Relaxed structures: P-6m2 LiPd(10-11) on I-4 BAsO4(100)

7 cells of LiPd(10-11) on 3 of BAsO4(100), with [1-543] along [011]; the film is strained by +1.7% and −3.1% in the plane and +1.1% along its normal. The learned potential PET-MAD placed the film on the substrate, for up to three pairs of terminations. DFT then relaxed up to 6 Å on each side of the interface, with the rest of the substrate held and the rest of the film rigid, and the same atoms of each slab alone.

The interface (27 As, 27 B, 42 Li, 108 O and 42 Pd atoms), relaxed in r2SCAN+rVV10:
246
Lattice="4.4472 6.8046 0 -8.8945 6.8046 0 0 0 46.08" pbc="T T F"
O -1.49 4.058 6.858
O -5.938 10.863 6.858
O -1.49 10.863 6.858
O -3.524 5.933 7.55
O 0.923 5.933 7.55
O -3.524 12.737 7.55
As -2.167 4.945 7.997
As 2.28 4.945 7.997
As -2.167 11.75 7.997
B -4.31 6.535 8.493
B 0.138 6.535 8.493
B -4.31 13.34 8.493
O -5.6 6.198 8.742
O -1.153 6.198 8.742
O 3.295 6.198 8.742
O -8.195 7.59 9.202
O -3.748 7.59 9.202
O 0.7 7.59 9.202
O -2.9 4.258 9.397
O 1.547 4.258 9.397
O -2.9 11.063 9.397
O -1.248 2.603 9.678
O -5.695 9.407 9.678
O -1.248 9.407 9.678
As -0.03 1.728 10.429
B -2.234 3.441 10.381
B 2.213 3.441 10.381
As -4.477 8.532 10.429
As -0.03 8.532 10.429
B -2.234 10.245 10.381
O -3.239 2.638 11.112
O 1.208 2.638 11.112
O -3.239 9.442 11.112
O -1.5 4.206 11.405
O -5.947 11.011 11.405
O -1.5 11.011 11.405
O -0.732 0.8 11.647
O -5.18 7.605 11.647
O -0.732 7.605 11.647
O -3.455 6.006 11.913
O 0.993 6.006 11.913
O -3.455 12.811 11.913
B 0 0 12.639
As -6.671 5.103 12.639
As -2.224 5.103 12.639
As 2.224 5.103 12.639
B -4.447 6.805 12.639
B 0 6.805 12.639
O -5.439 6.006 13.373
O -0.992 6.006 13.373
O 3.455 6.006 13.373
O -8.161 7.603 13.631
O -3.714 7.603 13.631
O 0.734 7.603 13.631
O -2.957 4.2 13.871
O 1.49 4.201 13.871
O -2.957 11.005 13.871
O -1.232 2.604 14.129
O -5.679 9.409 14.129
O -1.232 9.409 14.129
As 0 1.701 14.863
B -2.224 3.402 14.863
B 2.224 3.402 14.863
As -4.447 8.506 14.863
As 0 8.506 14.863
B -2.224 10.207 14.863
O -3.216 2.604 15.597
O 1.232 2.604 15.597
O -3.216 9.409 15.597
O -1.49 4.2 15.855
O -5.937 11.005 15.855
O -1.49 11.005 15.855
O -0.734 0.798 16.095
O -5.181 7.603 16.095
O -0.734 7.603 16.095
O -3.455 6.006 16.353
O 0.992 6.006 16.353
O -3.455 12.811 16.353
B 0 0 17.086
As -6.671 5.103 17.086
As -2.224 5.103 17.086
As 2.224 5.103 17.086
B -4.447 6.805 17.086
B 0 6.805 17.086
O -5.439 6.006 17.82
O -0.992 6.006 17.82
O 3.455 6.006 17.82
O -8.161 7.603 18.078
O -3.714 7.603 18.078
O 0.734 7.603 18.078
O -2.957 4.2 18.318
O 1.49 4.201 18.318
O -2.957 11.005 18.318
O -1.232 2.604 18.576
O -5.679 9.409 18.576
O -1.232 9.409 18.576
As 0 1.701 19.31
B -2.224 3.402 19.31
B 2.224 3.402 19.31
As -4.447 8.506 19.31
As 0 8.506 19.31
B -2.224 10.207 19.31
O -3.216 2.604 20.044
O 1.232 2.604 20.044
O -3.216 9.409 20.044
O -1.49 4.2 20.302
O -5.937 11.005 20.302
O -1.49 11.005 20.302
O -0.734 0.798 20.542
O -5.181 7.603 20.542
O -0.734 7.603 20.542
O -3.455 6.006 20.8
O 0.992 6.006 20.8
O -3.455 12.811 20.8
As -6.669 5.102 21.544
As -2.247 5.081 21.536
As 2.231 5.114 21.513
B -8.89 6.802 21.525
B -4.447 6.809 21.527
B -0.024 6.785 21.52
O -1.006 5.981 22.25
O -5.436 6.013 22.257
O 3.449 6.014 22.255
O -8.15 7.593 22.528
O -3.703 7.632 22.489
O 0.69 7.591 22.525
O -2.972 4.149 22.739
O 1.524 4.196 22.741
O -2.952 11.052 22.799
O -1.212 2.607 22.994
O -5.622 9.406 22.98
O -1.252 9.462 23.12
As 0.035 1.75 23.713
As -4.397 8.502 23.748
As -0.032 8.513 23.727
B -6.604 10.193 23.689
B -2.194 3.429 23.773
B -2.25 10.331 23.903
O -3.189 2.505 24.476
O 1.282 2.612 24.456
O -3.251 9.445 24.546
O -5.863 10.996 24.685
O -1.552 4.173 24.756
O -1.639 11.167 24.846
O -0.701 0.776 24.909
O -3.298 6.4 24.985
O -0.701 7.553 25.009
O -5.271 7.684 24.986
O 1.191 6.184 25.111
B -0.112 6.408 25.54
B -4.478 6.563 25.495
As 2.245 5.046 25.902
B -0.122 0.208 26.058
As -2.335 4.765 26.303
Li 1.401 8.922 26.412
O -0.698 5.697 26.513
O -5.149 6.005 26.589
O 3.469 6.019 26.635
O -7.9 7.286 26.646
Li -6.207 7.864 26.736
As -1.558 11.162 26.668
O -0.332 9.933 26.851
O 1.672 4.247 27.229
O -1.83 3.306 27.262
Li -1.346 8.427 27.466
Li -0.162 4.101 27.727
Li -3.48 3.32 28.38
Li -8.061 6.581 28.361
Li 2.522 5.625 28.501
Pd -2.52 10.963 28.913
Pd -1.35 1.539 28.997
Pd -4.501 5.469 29.048
Pd -1.898 6.247 28.997
Pd 0.583 7.332 29.031
Pd 1.326 2.327 29.077
Pd -5.066 10.104 29.068
Li -3.924 7.7 29.825
Li -1.363 8.265 30.44
Li -0.712 3.377 30.518
Li -6.339 6.285 30.546
Li -4.455 12.011 30.642
Li 1.849 4.217 30.665
Li 1.238 9.087 30.725
Pd -2.809 4.827 31.044
Pd 2.338 6.726 31.018
Pd 0.397 0.886 31.056
Pd -0.231 5.799 31.064
Pd -3.398 9.745 31.15
Pd -0.869 10.679 31.074
Pd -5.947 8.719 31.165
Li -4.626 5.708 32.647
Li -2.152 6.645 32.64
Li -1.474 1.716 32.759
Li 1.032 2.693 32.765
Li 0.402 7.536 32.767
Li -5.289 10.49 32.808
Li -2.697 11.485 32.786
Pd -3.601 3.253 33.111
Pd -1.07 4.229 33.093
Pd 1.478 5.199 33.108
Pd 4.018 6.165 33.117
Pd -6.789 7.15 33.131
Pd -4.239 8.143 33.142
Pd -1.683 9.097 33.117
Li 0.253 1.072 34.898
Li -2.924 4.96 34.898
Li -0.383 5.932 34.898
Li 2.159 6.904 34.898
Li -6.101 8.848 34.898
Li -3.559 9.82 34.898
Li -1.018 10.792 34.898
Pd -1.871 2.625 35.165
Pd 0.671 3.597 35.165
Pd -5.047 6.513 35.165
Pd -2.506 7.485 35.165
Pd 0.035 8.457 35.165
Pd -5.683 11.374 35.165
Pd -3.141 12.346 35.165
Li -3.724 3.306 36.997
Li -1.183 4.279 36.997
Li 1.358 5.251 36.997
Li 3.899 6.223 36.997
Li -6.901 7.195 36.997
Li -4.36 8.167 36.997
Li -1.818 9.139 36.997
Pd -0.128 1.996 37.231
Pd -5.846 4.912 37.231
Pd -3.304 5.885 37.231
Pd -0.763 6.857 37.231
Pd 1.778 7.829 37.231
Pd -6.481 9.773 37.231
Pd -3.94 10.745 37.231
Pd -4.092 4.236 39.219
Pd -1.551 5.208 39.219
Pd 0.99 6.18 39.219
Pd 3.532 7.153 39.219
Pd -7.269 8.125 39.219
Pd -4.728 9.097 39.219
Pd -2.186 10.069 39.219
Li -1.991 2.634 39.254
Li 0.55 3.606 39.254
Li -5.167 6.522 39.254
Li -2.626 7.495 39.254
Li -0.085 8.467 39.254
Li -5.803 11.383 39.254
Li -3.261 12.355 39.254

The strained slab of P-6m2 LiPd(10-11) alone (42 Li and 42 Pd atoms), relaxed in r2SCAN+rVV10:
84
Lattice="4.4472 6.8046 0 -8.8945 6.8046 0 0 0 24" pbc="T T F"
Li -2.585 3.832 6.571
Li -0.044 4.804 6.571
Li 2.498 5.776 6.571
Li -8.303 6.748 6.571
Li -5.761 7.72 6.571
Li -3.22 8.692 6.571
Li -0.679 9.664 6.571
Pd -1.364 1.569 7.152
Pd 1.177 2.541 7.152
Pd -4.541 5.457 7.152
Pd -1.999 6.429 7.152
Pd 0.542 7.401 7.152
Pd -5.176 10.318 7.152
Pd -2.635 11.29 7.152
Li -0.673 3.274 8.816
Li 1.869 4.246 8.816
Li -6.391 6.19 8.816
Li -3.849 7.162 8.816
Li -1.308 8.135 8.816
Li 1.233 9.107 8.816
Li -4.484 12.023 8.816
Pd 0.408 0.892 9.137
Pd -2.769 4.78 9.137
Pd -0.228 5.752 9.137
Pd 2.313 6.724 9.137
Pd -5.946 8.668 9.137
Pd -3.405 9.64 9.137
Pd -0.863 10.613 9.137
Li -1.442 1.631 10.894
Li 1.099 2.603 10.894
Li -4.619 5.519 10.894
Li -2.078 6.492 10.894
Li 0.464 7.464 10.894
Li -5.254 10.38 10.894
Li -2.713 11.352 10.894
Pd -3.569 3.179 11.213
Pd -1.028 4.151 11.213
Pd 1.514 5.123 11.213
Pd -6.746 7.067 11.213
Pd -4.204 8.039 11.213
Pd -1.663 9.011 11.213
Pd -4.84 12.9 11.213
Li 0.302 0.976 13
Li -2.875 4.864 13
Li -0.334 5.836 13
Li 2.208 6.809 13
Li -6.052 8.753 13
Li -3.51 9.725 13
Li -0.969 10.697 13
Pd -1.822 2.529 13.266
Pd 0.72 3.501 13.266
Pd -4.998 6.418 13.266
Pd -2.457 7.39 13.266
Pd 0.084 8.362 13.266
Pd -5.634 11.278 13.266
Pd -3.092 12.25 13.266
Li -3.675 3.211 15.098
Li -1.134 4.183 15.098
Li 1.407 5.155 15.098
Li 3.948 6.127 15.098
Li -6.852 7.099 15.098
Li -4.311 8.071 15.098
Li -1.769 9.043 15.098
Pd -0.079 1.901 15.332
Pd -5.797 4.817 15.332
Pd -3.256 5.789 15.332
Pd -0.714 6.761 15.332
Pd 1.827 7.733 15.332
Pd -6.432 9.677 15.332
Pd -3.891 10.649 15.332
Pd -4.043 4.141 17.321
Pd -1.502 5.113 17.321
Pd 1.039 6.085 17.321
Pd 3.58 7.057 17.321
Pd -7.22 8.029 17.321
Pd -4.679 9.001 17.321
Pd -2.137 9.973 17.321
Li -1.942 2.539 17.355
Li 0.6 3.511 17.355
Li -5.118 6.427 17.355
Li -2.577 7.399 17.355
Li -0.036 8.371 17.355
Li -5.754 11.287 17.355
Li -3.212 12.259 17.355
